Relaxed structures: P63/mmc AuSn(0001) on P6/mmm YGa2(0001)

1 cell of AuSn(0001) on 1 of YGa2(0001), with [2-1-10] along [11-20]; the film is strained by −3.9% and −3.9% in the plane and +5.5% along its normal. The learned potential PET-MAD placed the film on the substrate, for up to three pairs of terminations. DFT then relaxed up to 6 Å on each side of the interface, with the rest of the substrate held and the rest of the film rigid, and the same atoms of each slab alone.

The interface (5 Au, 6 Ga, 5 Sn and 3 Y atoms), relaxed in r2SCAN+rVV10:
19
Lattice="4.1638 0 0 -2.0819 3.606 0 0 0 38.4" pbc="T T F"
Ga 2.077 1.198 6.754
Ga -0.004 2.399 6.76
Y 2.082 3.603 8.573
Ga 2.081 1.201 10.609
Ga -0.001 2.402 10.624
Y 2.081 3.605 12.628
Ga 2.079 1.203 14.488
Ga -0.001 2.404 14.837
Y 4.159 0.003 16.805
Au 2.075 1.206 18.494
Sn -0.013 2.412 19.992
Au 2.082 1.203 21.45
Sn -2.078 3.605 22.882
Au 2.076 1.207 24.355
Sn -0.005 2.409 25.829
Au 2.074 1.208 27.302
Sn 4.157 0.004 28.796
Au 2.073 1.208 30.322
Sn -0.01 2.409 31.713

The strained slab of P63/mmc AuSn(0001) alone (5 Au and 5 Sn atoms), relaxed in r2SCAN+rVV10:
10
Lattice="4.1638 0 0 -2.0819 3.606 0 0 0 26.88" pbc="T T F"
Au 1.267 1.676 6.7
Sn -0.763 2.848 7.91
Au 2.217 1.127 9.759
Sn -2.011 3.567 11.214
Au 2.08 1.205 12.715
Sn -0.002 2.407 14.188
Au 2.078 1.206 15.661
Sn 4.161 0.003 17.155
Au 2.076 1.206 18.681
Sn -0.006 2.407 20.072

The interface (5 Au, 6 Ga, 5 Sn and 3 Y atoms), relaxed in r2SCAN+rVV10:
19
Lattice="4.1638 0 0 -2.0819 3.606 0 0 0 38.4" pbc="T T F"
Ga 2.077 1.198 6.689
Ga -0.004 2.399 6.695
Y 2.082 3.603 8.509
Ga 2.081 1.201 10.544
Ga -0.001 2.402 10.559
Y 2.081 3.604 12.561
Ga 2.079 1.201 14.431
Ga -0.005 2.404 14.836
Y 2.08 3.604 16.636
Sn 2.081 1.199 18.718
Au -2.071 3.596 19.969
Sn 0.01 2.394 21.426
Au 4.156 0 22.887
Sn 2.045 1.219 24.369
Au 4.127 0.017 25.843
Sn -0.033 2.424 27.317
Au 4.13 0.021 28.783
Sn 2.045 1.221 30.431
Au 4.128 0.019 31.746

The strained slab of P63/mmc AuSn(0001) alone (5 Au and 5 Sn atoms), relaxed in r2SCAN+rVV10:
10
Lattice="4.1638 0 0 -2.0819 3.606 0 0 0 26.88" pbc="T T F"
Sn 2.119 1.171 6.908
Au -2.036 3.57 8.289
Sn 0.032 2.376 9.742
Au -2.068 3.588 11.246
Sn 2.087 1.19 12.697
Au 2.087 3.593 14.17
Sn 0.009 2.395 15.644
Au -2.074 3.597 17.11
Sn 2.087 1.191 18.758
Au -2.076 3.596 20.074

The interface (5 Au, 6 Ga, 5 Sn and 3 Y atoms), relaxed in r2SCAN+rVV10:
19
Lattice="4.1638 0 0 -2.0819 3.606 0 0 0 38.4" pbc="T T F"
Y 2.074 3.603 6.86
Ga 2.079 1.2 8.755
Ga -0.002 2.401 8.762
Y 2.081 3.603 10.813
Ga 2.078 1.203 12.85
Ga -0.003 2.404 12.788
Y 4.155 0.007 14.906
Ga -0.008 2.412 16.593
Ga 2.076 1.209 16.899
Au 0 0.008 18.246
Sn 2.089 1.211 19.877
Au 0.018 0.004 21.221
Sn 0.017 2.409 22.715
Au 0.012 0.008 24.136
Sn 2.093 1.21 25.61
Au 0.009 0.009 27.083
Sn 0.01 2.412 28.577
Au 0.008 0.009 30.103
Sn 2.089 1.21 31.494
